Relaxed surfaces of YZnSn2 (P4/nmm)

Miller indices refer to the conventional cell with roughly a = 4.3 Å, c = 9.9 Å. A slab's termination, or an adsorbate's site, needn't be the most stable one. Unless it was free, the lattice is the bulk crystal's, which may come from another functional.

A (001) slab (8 Sn, 4 Y and 4 Zn atoms), relaxed in r2SCAN+rVV10 with the first 8 atoms held:
16
Lattice="4.3166 0 0 0 4.3166 0 0 0 32.494" pbc="T T F"
Sn 1.079 1.079 11.855
Y 3.237 3.237 12.55
Sn 3.237 1.079 15.015
Sn 1.079 3.237 15.015
Y 1.079 1.079 17.479
Sn 3.237 3.237 18.174
Zn 3.237 1.079 19.929
Zn 1.079 3.237 19.929
Y 1.079 1.079 7.933
Sn 3.237 3.237 8.09
Zn 3.237 1.079 10.084
Zn 1.079 3.237 10.084
Sn 1.079 1.079 21.795
Y 3.237 3.237 22.22
Sn 3.237 1.079 24.78
Sn 1.079 3.237 24.78

A (205) slab (32 Sn, 16 Y and 16 Zn atoms), relaxed in r2SCAN+rVV10:
64
Lattice="4.3166 0 0 0 29.194 0 0 0 26.9268" pbc="T T F"
Zn 1.079 26.633 7.677
Sn 1.079 24.011 7.752
Y 1.079 0.776 8.251
Sn 1.079 3.977 8.357
Sn 3.237 27.875 8.509
Sn 3.237 18.887 8.611
Y 3.237 22.02 8.828
Sn 1.079 7.828 9.003
Zn 1.079 10.463 9.046
Zn 3.237 25.154 9.011
Y 1.079 13.861 9.712
Sn 1.079 17.083 9.651
Sn 3.237 2.583 9.805
Sn 3.237 11.737 9.868
Y 3.237 5.761 10.257
Zn 3.237 8.97 10.343
Sn 1.079 20.561 10.496
Zn 1.079 23.484 10.571
Y 1.079 26.877 10.827
Sn 1.079 0.937 11.353
Sn 3.237 15.579 11.384
Zn 1.079 7.539 11.766
Sn 3.237 24.785 11.813
Y 3.237 18.709 11.891
Zn 3.237 22 11.914
Y 1.079 10.746 12.175
Sn 1.079 4.74 12.315
Sn 3.237 28.485 12.746
Sn 1.079 13.976 12.827
Y 3.237 2.543 13.139
Sn 3.237 8.669 13.136
Zn 1.079 20.394 13.323
Zn 3.237 5.845 13.604
Sn 1.079 17.57 13.791
Y 1.079 23.696 13.788
Sn 3.237 12.262 14.1
Sn 1.079 26.947 14.18
Sn 3.237 21.499 14.612
Y 3.237 15.493 14.752
Zn 1.079 4.239 15.013
Y 1.079 7.53 15.035
Sn 1.079 1.454 15.114
Zn 3.237 18.7 15.161
Sn 1.079 10.66 15.543
Sn 3.237 25.302 15.574
Y 3.237 28.556 16.1
Zn 3.237 2.755 16.355
Sn 3.237 5.678 16.431
Zn 1.079 17.269 16.584
Y 1.079 20.478 16.67
Sn 1.079 14.502 17.058
Sn 1.079 23.656 17.122
Y 3.237 12.377 17.215
Sn 3.237 9.156 17.276
Zn 1.079 1.085 17.916
Zn 3.237 15.776 17.881
Sn 3.237 18.41 17.924
Y 1.079 4.219 18.099
Sn 1.079 7.352 18.316
Sn 1.079 27.558 18.417
Sn 3.237 22.262 18.57
Y 3.237 25.463 18.676
Sn 3.237 2.228 19.175
Zn 3.237 28.799 19.25
